Relaxed crystal structures

BiMn2O2(PO4) (Pnma), relaxed in r2SCAN+U:
{"group": "Pnma", "cell": {"a": 12.08, "b": 5.383, "c": 8.134}, "sites": [["Bi", "4c", 0.0947, 0.25, 0.0121], ["Mn", "4c", 0.3979, 0.25, 0.1904], ["Mn", "4c", 0.401, 0.25, 0.7927], ["P", "4c", 0.1969, 0.25, 0.4684], ["O", "4c", 0.2388, 0.25, 0.2894], ["O", "4c", 0.2937, 0.25, 0.5895], ["O", "8d", 0.0056, 0.5027, 0.8346], ["O", "8d", 0.1258, 0.0126, 0.492]]}

MnSbO3 (Pnma), relaxed in r2SCAN+U:
{"group": "Pnma", "cell": {"a": 13.19, "b": 5.529, "c": 8.263}, "sites": [["Sb", "4c", 0.0741, 0.25, 0.0099], ["Mn", "4c", 0.4018, 0.25, 0.1924], ["Mn", "4c", 0.4149, 0.25, 0.803], ["Sb", "4c", 0.2045, 0.25, 0.478], ["O", "4c", 0.2557, 0.25, 0.2681], ["O", "4c", 0.3116, 0.25, 0.6233], ["O", "8d", 0.0071, 0.5045, 0.8449], ["O", "8d", 0.1126, -0.0099, 0.4959]]}

Mn2AsO2(PO4) (Pnma), relaxed in r2SCAN+U:
{"group": "Pnma", "cell": {"a": 12.224, "b": 5.17, "c": 8.131}, "sites": [["As", "4c", 0.0683, 0.25, 0.0068], ["Mn", "4c", 0.3901, 0.25, 0.1961], ["Mn", "4c", 0.3911, 0.25, 0.794], ["P", "4c", 0.195, 0.25, 0.4775], ["O", "4c", 0.2404, 0.25, 0.3025], ["O", "4c", 0.2839, 0.25, 0.6068], ["O", "8d", 0.0039, 0.5027, 0.8518], ["O", "8d", 0.1207, 0.0084, 0.4963]]}

MnAsO3 (Pnma), relaxed in r2SCAN+U:
{"group": "Pnma", "cell": {"a": 12.586, "b": 5.286, "c": 8.179}, "sites": [["As", "4c", 0.0653, 0.25, 0.0142], ["Mn", "4c", 0.3921, 0.25, 0.1977], ["Mn", "4c", 0.3998, 0.25, 0.7941], ["As", "4c", 0.1984, 0.25, 0.4727], ["O", "4c", 0.2394, 0.25, 0.2779], ["O", "4c", 0.3005, 0.25, 0.6009], ["O", "8d", 0.0052, 0.5063, 0.8513], ["O", "8d", 0.1173, -0.0033, 0.4967]]}

Mn2VSbO6 (Pnma), relaxed in r2SCAN+U:
{"group": "Pnma", "cell": {"a": 12.631, "b": 5.457, "c": 8.211}, "sites": [["Sb", "4c", 0.079, 0.25, 0.004], ["Mn", "4c", 0.4023, 0.25, 0.1903], ["Mn", "4c", 0.4056, 0.25, 0.8047], ["V", "4c", 0.1979, 0.25, 0.4884], ["O", "4c", 0.2623, 0.25, 0.3087], ["O", "4c", 0.284, 0.25, 0.6451], ["O", "8d", 0.003, 0.5018, 0.8448], ["O", "8d", 0.1159, -0.0052, 0.4973]]}

BiMn2O2(AsO4) (Pnma), relaxed in r2SCAN+U:
{"group": "Pnma", "cell": {"a": 12.354, "b": 5.501, "c": 8.225}, "sites": [["Bi", "4c", 0.0911, 0.25, 0.0166], ["Mn", "4c", 0.3984, 0.25, 0.1927], ["Mn", "4c", 0.4085, 0.25, 0.7926], ["As", "4c", 0.1975, 0.25, 0.4659], ["O", "4c", 0.2373, 0.25, 0.2694], ["O", "4c", 0.3059, 0.25, 0.5883], ["O", "8d", 0.0074, 0.5042, 0.8348], ["O", "8d", 0.1211, -0.003, 0.4923]]}

Mn2SbO2(PO4) (Pnma), relaxed in r2SCAN+U:
{"group": "Pnma", "cell": {"a": 12.13, "b": 5.309, "c": 8.143}, "sites": [["Sb", "4c", 0.0842, 0.25, 0.0049], ["Mn", "4c", 0.3942, 0.25, 0.1934], ["Mn", "4c", 0.3948, 0.25, 0.7971], ["P", "4c", 0.1953, 0.25, 0.4774], ["O", "4c", 0.2421, 0.25, 0.3026], ["O", "4c", 0.2856, 0.25, 0.6067], ["O", "8d", 0.0029, 0.5026, 0.8433], ["O", "8d", 0.1218, 0.0119, 0.4962]]}

BiMn2SbO6 (Pnma), relaxed in r2SCAN+U:
{"group": "Pnma", "cell": {"a": 12.86, "b": 5.655, "c": 8.268}, "sites": [["Bi", "4c", 0.0846, 0.25, 0.0217], ["Mn", "4c", 0.4015, 0.25, 0.1889], ["Mn", "4c", 0.4202, 0.25, 0.7952], ["Sb", "4c", 0.2015, 0.25, 0.4671], ["O", "4c", 0.2448, 0.25, 0.2503], ["O", "4c", 0.319, 0.25, 0.5995], ["O", "8d", 0.0109, 0.5059, 0.8344], ["O", "8d", 0.1152, -0.0161, 0.4898]]}

Mn2SbO2(AsO4) (Pnma), relaxed in r2SCAN+U:
{"group": "Pnma", "cell": {"a": 12.46, "b": 5.415, "c": 8.216}, "sites": [["Sb", "4c", 0.0809, 0.25, 0.0081], ["Mn", "4c", 0.3957, 0.25, 0.1959], ["Mn", "4c", 0.4026, 0.25, 0.797], ["As", "4c", 0.1976, 0.25, 0.4732], ["O", "4c", 0.2405, 0.25, 0.2794], ["O", "4c", 0.3008, 0.25, 0.6021], ["O", "8d", 0.0046, 0.5041, 0.8438], ["O", "8d", 0.1181, -0.0019, 0.4968]]}

Mn2SbO2(AsO4) (Pnma), relaxed in HSE06:
{"group": "Pnma", "cell": {"a": 12.607, "b": 5.408, "c": 8.198}, "sites": [["Sb", "4c", 0.0787, 0.25, 0.0077], ["Mn", "4c", 0.3959, 0.25, 0.1952], ["Mn", "4c", 0.4024, 0.25, 0.7976], ["As", "4c", 0.1991, 0.25, 0.4764], ["O", "4c", 0.2461, 0.25, 0.2861], ["O", "4c", 0.2968, 0.25, 0.6119], ["O", "8d", 0.0047, 0.5035, 0.8443], ["O", "8d", 0.1199, -0.0013, 0.4963]]}
